Relaxed structures: R3m MoS2(0001) on P-4m2 AlInP2(112) [zincblende (110)]

10 cells of MoS2(0001) on 2 of AlInP2(112), with [10-10] along [1-10]; the film is strained by +2.8% and +1.0% in the plane and −0.7% along its normal. The learned potential PET-MAD placed the film on the substrate, for up to three pairs of terminations. DFT then relaxed up to 6 Å on each side of the interface, with the rest of the substrate held and the rest of the film rigid, and the same atoms of each slab alone.

The interface (18 Al, 18 In, 40 Mo, 36 P and 80 S atoms), relaxed in r2SCAN+rVV10:
192
Lattice="5.6563 0 0 0 16.0433 0 0 0 56" pbc="T T F"
P 4.181 5.844 7.542
P 4.181 13.866 7.542
P 3.98 2.04 7.705
P 3.98 10.062 7.705
In 5.264 7.989 8.222
In 5.264 16.011 8.222
Al 5.234 3.911 8.268
Al 5.234 11.933 8.268
P 1.394 3.85 9.744
In 2.826 5.938 9.718
P 1.394 11.872 9.744
In 2.826 13.959 9.718
Al 2.815 1.945 9.766
Al 2.815 9.967 9.766
P 1.422 0.022 9.936
P 1.422 8.043 9.936
P 4.225 1.855 11.719
P 4.225 9.877 11.719
In 5.631 3.963 11.861
P 4.2 6.053 11.889
Al 5.641 7.956 11.852
In 5.631 11.985 11.861
P 4.2 14.075 11.889
Al 5.641 15.978 11.852
P 1.414 7.875 13.743
P 1.414 15.897 13.743
In 2.828 1.949 13.833
Al 2.828 5.96 13.833
In 2.828 9.971 13.833
Al 2.828 13.982 13.833
P 1.414 4.045 13.923
P 1.414 12.067 13.923
P 4.242 5.881 15.748
P 4.242 13.903 15.748
Al 0 3.966 15.838
In 0 7.977 15.838
Al 0 11.988 15.838
In 0 15.998 15.838
P 4.242 2.051 15.928
P 4.242 10.073 15.928
Al 2.828 1.972 17.844
P 1.414 3.887 17.754
In 2.828 5.983 17.844
Al 2.828 9.993 17.844
P 1.414 11.908 17.754
In 2.828 14.004 17.844
P 1.414 0.057 17.934
P 1.414 8.079 17.934
P 4.213 1.879 19.778
In 5.639 3.97 19.827
Al 5.649 7.998 19.838
P 4.209 9.899 19.781
In 5.639 11.986 19.825
Al 5.65 16.02 19.829
P 4.234 6.078 19.945
P 4.239 14.098 19.942
P 1.433 15.927 21.742
P 1.412 7.901 21.769
In 2.847 1.981 21.944
P 1.427 4.079 21.928
Al 2.835 5.999 21.893
In 2.842 9.986 21.948
P 1.432 12.098 21.922
Al 2.839 14.013 21.888
Al 5.279 4.015 23.407
Al 5.277 12.053 23.389
In 5.305 15.973 23.497
In 5.308 7.955 23.571
P 3.994 5.864 23.944
P 3.991 13.902 23.947
P 4.203 2.084 24.101
P 4.204 10.132 24.095
S 2.692 3.141 27.033
S 5.531 4.733 27.028
S 2.68 6.351 27.031
S 5.527 7.955 27.017
S 2.68 9.562 27.03
S 5.533 11.181 27.037
S 2.695 12.768 27.034
S 5.546 14.381 27.048
S 2.705 15.979 27.031
S 5.545 1.53 27.056
Mo 3.654 1.541 28.571
Mo 0.822 3.142 28.584
Mo 3.641 4.75 28.56
Mo 0.814 6.349 28.567
Mo 3.633 7.956 28.556
Mo 0.813 9.563 28.568
Mo 3.642 11.162 28.563
Mo 0.824 12.771 28.585
Mo 3.655 14.372 28.568
Mo 0.831 15.978 28.593
S 5.53 1.54 30.118
S 2.706 3.148 30.107
S 5.519 4.751 30.101
S 2.693 6.354 30.098
S 5.515 7.955 30.09
S 2.693 9.557 30.099
S 5.522 11.161 30.105
S 2.708 12.766 30.107
S 5.529 14.372 30.116
S 2.716 15.977 30.11
S 1.732 1.539 33.16
S 4.56 3.144 33.16
S 1.732 4.748 33.16
S 4.56 6.352 33.16
S 1.732 7.957 33.16
S 4.56 9.561 33.16
S 1.732 11.165 33.16
S 4.56 12.77 33.16
S 1.732 14.374 33.16
S 4.56 15.978 33.16
Mo 5.508 1.538 34.7
Mo 2.679 3.142 34.7
Mo 5.508 4.747 34.7
Mo 2.679 6.351 34.7
Mo 5.508 7.955 34.7
Mo 2.679 9.56 34.7
Mo 5.508 11.164 34.7
Mo 2.679 12.768 34.7
Mo 5.508 14.373 34.7
Mo 2.679 15.977 34.7
S 1.732 1.537 36.239
S 4.56 3.142 36.239
S 1.732 4.746 36.239
S 4.56 6.35 36.239
S 1.732 7.955 36.239
S 4.56 9.559 36.239
S 1.732 11.163 36.239
S 4.56 12.768 36.239
S 1.732 14.372 36.239
S 4.56 15.976 36.239
S 3.618 1.539 39.322
S 0.789 3.144 39.322
S 3.618 4.748 39.322
S 0.789 6.352 39.322
S 3.618 7.957 39.322
S 0.789 9.561 39.322
S 3.618 11.165 39.322
S 0.789 12.77 39.322
S 3.618 14.374 39.322
S 0.789 15.978 39.322
Mo 1.737 1.538 40.862
Mo 4.565 3.142 40.862
Mo 1.737 4.747 40.862
Mo 4.565 6.351 40.862
Mo 1.737 7.955 40.862
Mo 4.565 9.56 40.862
Mo 1.737 11.164 40.862
Mo 4.565 12.768 40.862
Mo 1.737 14.373 40.862
Mo 4.565 15.977 40.862
S 3.618 1.537 42.401
S 0.789 3.142 42.401
S 3.618 4.746 42.401
S 0.789 6.35 42.401
S 3.618 7.955 42.401
S 0.789 9.559 42.401
S 3.618 11.163 42.401
S 0.789 12.768 42.401
S 3.618 14.372 42.401
S 0.789 15.976 42.401
S 5.498 1.541 45.429
S 2.67 3.146 45.429
S 5.498 4.75 45.429
S 2.67 6.354 45.429
S 5.498 7.959 45.429
S 2.67 9.563 45.429
S 5.498 11.167 45.429
S 2.67 12.772 45.429
S 5.498 14.376 45.429
S 2.67 15.98 45.429
Mo 3.616 1.539 46.968
Mo 0.788 3.143 46.968
Mo 3.616 4.747 46.968
Mo 0.788 6.352 46.968
Mo 3.616 7.956 46.968
Mo 0.788 9.56 46.968
Mo 3.616 11.165 46.968
Mo 0.788 12.769 46.968
Mo 3.616 14.373 46.968
Mo 0.788 15.978 46.968
S 5.497 1.539 48.507
S 2.669 3.143 48.507
S 5.497 4.748 48.507
S 2.669 6.352 48.507
S 5.497 7.956 48.507
S 2.669 9.561 48.507
S 5.497 11.165 48.507
S 2.669 12.769 48.507
S 5.497 14.374 48.507
S 2.669 15.978 48.507

The strained slab of R3m MoS2(0001) alone (40 Mo and 80 S atoms), relaxed in r2SCAN+rVV10:
120
Lattice="5.6563 0 0 0 16.0433 0 0 0 34.56" pbc="T T F"
S 5.541 1.539 6.547
S 2.713 3.144 6.547
S 5.541 4.748 6.547
S 2.713 6.352 6.547
S 5.541 7.956 6.547
S 2.713 9.56 6.547
S 5.541 11.165 6.547
S 2.713 12.769 6.547
S 5.541 14.373 6.547
S 2.713 15.978 6.547
Mo 3.66 1.539 8.082
Mo 0.832 3.144 8.082
Mo 3.661 4.748 8.082
Mo 0.833 6.352 8.082
Mo 3.661 7.956 8.082
Mo 0.833 9.56 8.082
Mo 3.661 11.165 8.082
Mo 0.833 12.769 8.082
Mo 3.66 14.373 8.082
Mo 0.832 15.978 8.082
S 5.541 1.539 9.616
S 2.713 3.144 9.616
S 5.541 4.748 9.617
S 2.713 6.352 9.617
S 5.542 7.956 9.617
S 2.713 9.561 9.617
S 5.542 11.165 9.617
S 2.713 12.769 9.617
S 5.541 14.373 9.617
S 2.713 15.978 9.616
S 1.764 1.543 12.662
S 4.592 3.147 12.662
S 1.764 4.751 12.662
S 4.592 6.356 12.662
S 1.764 7.96 12.662
S 4.592 9.564 12.662
S 1.764 11.169 12.662
S 4.592 12.773 12.662
S 1.764 14.377 12.662
S 4.592 15.982 12.662
Mo 5.539 1.541 14.202
Mo 2.711 3.146 14.202
Mo 5.539 4.75 14.202
Mo 2.711 6.354 14.202
Mo 5.539 7.959 14.202
Mo 2.711 9.563 14.202
Mo 5.539 11.167 14.202
Mo 2.711 12.772 14.202
Mo 5.539 14.376 14.202
Mo 2.711 15.98 14.202
S 1.763 1.541 15.742
S 4.591 3.145 15.742
S 1.763 4.749 15.742
S 4.591 6.354 15.742
S 1.763 7.958 15.742
S 4.591 9.562 15.742
S 1.763 11.167 15.742
S 4.591 12.771 15.742
S 1.763 14.375 15.742
S 4.591 15.98 15.742
S 3.649 1.543 18.824
S 0.821 3.147 18.824
S 3.649 4.751 18.824
S 0.821 6.356 18.824
S 3.649 7.96 18.824
S 0.821 9.564 18.824
S 3.649 11.169 18.824
S 0.821 12.773 18.824
S 3.649 14.377 18.824
S 0.821 15.982 18.824
Mo 1.768 1.541 20.364
Mo 4.596 3.146 20.364
Mo 1.768 4.75 20.364
Mo 4.596 6.354 20.364
Mo 1.768 7.959 20.364
Mo 4.596 9.563 20.364
Mo 1.768 11.167 20.364
Mo 4.596 12.772 20.364
Mo 1.768 14.376 20.364
Mo 4.596 15.98 20.364
S 3.649 1.541 21.904
S 0.821 3.145 21.904
S 3.649 4.749 21.904
S 0.821 6.354 21.904
S 3.649 7.958 21.904
S 0.821 9.562 21.904
S 3.649 11.167 21.904
S 0.821 12.771 21.904
S 3.649 14.375 21.904
S 0.821 15.98 21.904
S 5.529 1.545 24.932
S 2.701 3.149 24.932
S 5.529 4.753 24.932
S 2.701 6.358 24.932
S 5.529 7.962 24.932
S 2.701 9.566 24.932
S 5.529 11.171 24.932
S 2.701 12.775 24.932
S 5.529 14.379 24.932
S 2.701 15.984 24.932
Mo 3.648 1.542 26.47
Mo 0.819 3.146 26.47
Mo 3.648 4.751 26.47
Mo 0.819 6.355 26.47
Mo 3.648 7.959 26.47
Mo 0.819 9.564 26.47
Mo 3.648 11.168 26.47
Mo 0.819 12.772 26.47
Mo 3.648 14.377 26.47
Mo 0.819 15.981 26.47
S 5.528 1.542 28.01
S 2.7 3.147 28.01
S 5.528 4.751 28.01
S 2.7 6.355 28.01
S 5.528 7.96 28.01
S 2.7 9.564 28.01
S 5.528 11.168 28.01
S 2.7 12.773 28.01
S 5.528 14.377 28.01
S 2.7 15.981 28.01
